Relaxed structures from a DFT study of a single Cu adatom on two layers of pseudomorphic W on Ta(110)

They can include metastable forms and reference structures, such as a clean host or a free molecule. Learned potentials proposed many of the starting structures, and made any amorphous part.

A clean slab (Ta48W32), relaxed in r2SCAN+rVV10 with the first 32 atoms held:
80
Lattice="11.4114 0 0 -3.8038 10.7588 0 0 0 24.8" pbc="T T F"
Ta 0 0 2
Ta 2.853 0 2
Ta 5.706 0 2
Ta 8.559 0 2
Ta -0.951 2.69 2
Ta 1.902 2.69 2
Ta 4.755 2.69 2
Ta 7.608 2.69 2
Ta -1.902 5.379 2
Ta 0.951 5.379 2
Ta 3.804 5.379 2
Ta 6.657 5.379 2
Ta -2.853 8.069 2
Ta 0 8.069 2
Ta 2.853 8.069 2
Ta 5.706 8.069 2
Ta 0.951 1.345 4.329
Ta 3.804 1.345 4.329
Ta 6.657 1.345 4.329
Ta 9.509 1.345 4.329
Ta 0 4.035 4.329
Ta 2.853 4.035 4.329
Ta 5.706 4.035 4.329
Ta 8.559 4.035 4.329
Ta -0.951 6.724 4.329
Ta 1.902 6.724 4.329
Ta 4.755 6.724 4.329
Ta 7.608 6.724 4.329
Ta -1.902 9.414 4.329
Ta 0.951 9.414 4.329
Ta 3.804 9.414 4.329
Ta 6.657 9.414 4.329
Ta 0 0 6.638
Ta 2.853 0 6.638
Ta 5.706 0 6.638
Ta 8.559 0 6.638
Ta -0.951 2.69 6.638
Ta 1.902 2.69 6.638
Ta 4.755 2.69 6.638
Ta 7.608 2.69 6.638
Ta -1.902 5.379 6.638
Ta 0.951 5.379 6.638
Ta 3.804 5.379 6.638
Ta 6.657 5.379 6.638
Ta -2.853 8.069 6.638
Ta 0 8.069 6.638
Ta 2.853 8.069 6.638
Ta 5.706 8.069 6.638
W 0.951 1.345 8.883
W 3.804 1.345 8.883
W 6.657 1.345 8.883
W 9.509 1.345 8.883
W 0 4.035 8.883
W 2.853 4.035 8.883
W 5.706 4.035 8.883
W 8.559 4.035 8.883
W -0.951 6.724 8.883
W 1.902 6.724 8.883
W 4.755 6.724 8.883
W 7.608 6.724 8.883
W -1.902 9.414 8.883
W 0.951 9.414 8.883
W 3.804 9.414 8.883
W 6.657 9.414 8.883
W 0 0 10.918
W 2.853 0 10.918
W 5.706 0 10.918
W 8.559 0 10.918
W -0.951 2.69 10.918
W 1.902 2.69 10.918
W 4.755 2.69 10.918
W 7.608 2.69 10.918
W -1.902 5.379 10.918
W 0.951 5.379 10.918
W 3.804 5.379 10.918
W 6.657 5.379 10.918
W -2.853 8.069 10.918
W 0 8.069 10.918
W 2.853 8.069 10.918
W 5.706 8.069 10.918

A clean slab (Ta48W32), relaxed in PBEsol with the first 32 atoms held:
80
Lattice="11.3674 0 0 -3.7891 10.7173 0 0 0 24.7043" pbc="T T F"
Ta 0 0 1.992
Ta 2.842 0 1.992
Ta 5.684 0 1.992
Ta 8.525 0 1.992
Ta -0.947 2.679 1.992
Ta 1.895 2.679 1.992
Ta 4.736 2.679 1.992
Ta 7.578 2.679 1.992
Ta -1.895 5.359 1.992
Ta 0.947 5.359 1.992
Ta 3.789 5.359 1.992
Ta 6.631 5.359 1.992
Ta -2.842 8.038 1.992
Ta 0 8.038 1.992
Ta 2.842 8.038 1.992
Ta 5.684 8.038 1.992
Ta 0.947 1.34 4.313
Ta 3.789 1.34 4.313
Ta 6.631 1.34 4.313
Ta 9.473 1.34 4.313
Ta 0 4.019 4.313
Ta 2.842 4.019 4.313
Ta 5.684 4.019 4.313
Ta 8.525 4.019 4.313
Ta -0.947 6.698 4.313
Ta 1.895 6.698 4.313
Ta 4.736 6.698 4.313
Ta 7.578 6.698 4.313
Ta -1.895 9.378 4.313
Ta 0.947 9.378 4.313
Ta 3.789 9.378 4.313
Ta 6.631 9.378 4.313
Ta 0 0 6.612
Ta 2.842 0 6.612
Ta 5.684 0 6.612
Ta 8.525 0 6.612
Ta -0.947 2.679 6.612
Ta 1.895 2.679 6.612
Ta 4.736 2.679 6.612
Ta 7.578 2.679 6.612
Ta -1.895 5.359 6.612
Ta 0.947 5.359 6.612
Ta 3.789 5.359 6.612
Ta 6.631 5.359 6.612
Ta -2.842 8.038 6.612
Ta 0 8.038 6.612
Ta 2.842 8.038 6.612
Ta 5.684 8.038 6.612
W 0.947 1.34 8.85
W 3.789 1.34 8.85
W 6.631 1.34 8.85
W 9.473 1.34 8.85
W 0 4.019 8.85
W 2.842 4.019 8.85
W 5.684 4.019 8.85
W 8.525 4.019 8.85
W -0.947 6.698 8.85
W 1.895 6.698 8.85
W 4.736 6.698 8.85
W 7.578 6.698 8.85
W -1.895 9.378 8.85
W 0.947 9.378 8.85
W 3.789 9.378 8.85
W 6.631 9.378 8.85
W 0 0 10.88
W 2.842 0 10.88
W 5.684 0 10.88
W 8.525 0 10.88
W -0.947 2.679 10.88
W 1.895 2.679 10.88
W 4.736 2.679 10.88
W 7.578 2.679 10.88
W -1.895 5.359 10.88
W 0.947 5.359 10.88
W 3.789 5.359 10.88
W 6.631 5.359 10.88
W -2.842 8.038 10.88
W 0 8.038 10.88
W 2.842 8.038 10.88
W 5.684 8.038 10.88

A clean slab (Ta48W32), relaxed in RPBE with the first 32 atoms held:
80
Lattice="11.5673 0 0 -3.8558 10.9058 0 0 0 25.1388" pbc="T T F"
Ta 0 0 2.027
Ta 2.892 0 2.027
Ta 5.784 0 2.027
Ta 8.675 0 2.027
Ta -0.964 2.726 2.027
Ta 1.928 2.726 2.027
Ta 4.82 2.726 2.027
Ta 7.712 2.726 2.027
Ta -1.928 5.453 2.027
Ta 0.964 5.453 2.027
Ta 3.856 5.453 2.027
Ta 6.748 5.453 2.027
Ta -2.892 8.179 2.027
Ta 0 8.179 2.027
Ta 2.892 8.179 2.027
Ta 5.784 8.179 2.027
Ta 0.964 1.363 4.389
Ta 3.856 1.363 4.389
Ta 6.748 1.363 4.389
Ta 9.639 1.363 4.389
Ta 0 4.09 4.389
Ta 2.892 4.09 4.389
Ta 5.784 4.09 4.389
Ta 8.675 4.09 4.389
Ta -0.964 6.816 4.389
Ta 1.928 6.816 4.389
Ta 4.82 6.816 4.389
Ta 7.712 6.816 4.389
Ta -1.928 9.543 4.389
Ta 0.964 9.543 4.389
Ta 3.856 9.543 4.389
Ta 6.748 9.543 4.389
Ta 0 0 6.727
Ta 2.892 0 6.727
Ta 5.784 0 6.727
Ta 8.675 0 6.727
Ta -0.964 2.726 6.727
Ta 1.928 2.726 6.727
Ta 4.82 2.726 6.727
Ta 7.712 2.726 6.727
Ta -1.928 5.453 6.727
Ta 0.964 5.453 6.727
Ta 3.856 5.453 6.727
Ta 6.748 5.453 6.727
Ta -2.892 8.179 6.727
Ta 0 8.179 6.727
Ta 2.892 8.179 6.727
Ta 5.784 8.179 6.727
W 0.964 1.363 9
W 3.856 1.363 9
W 6.748 1.363 9
W 9.639 1.363 9
W 0 4.09 9
W 2.892 4.09 9
W 5.784 4.09 9
W 8.675 4.09 9
W -0.964 6.816 9
W 1.928 6.816 9
W 4.82 6.816 9
W 7.712 6.816 9
W -1.928 9.543 9
W 0.964 9.543 9
W 3.856 9.543 9
W 6.748 9.543 9
W 0 0 11.044
W 2.892 0 11.044
W 5.784 0 11.044
W 8.675 0 11.044
W -0.964 2.726 11.044
W 1.928 2.726 11.044
W 4.82 2.726 11.044
W 7.712 2.726 11.044
W -1.928 5.453 11.044
W 0.964 5.453 11.044
W 3.856 5.453 11.044
W 6.748 5.453 11.044
W -2.892 8.179 11.044
W 0 8.179 11.044
W 2.892 8.179 11.044
W 5.784 8.179 11.044
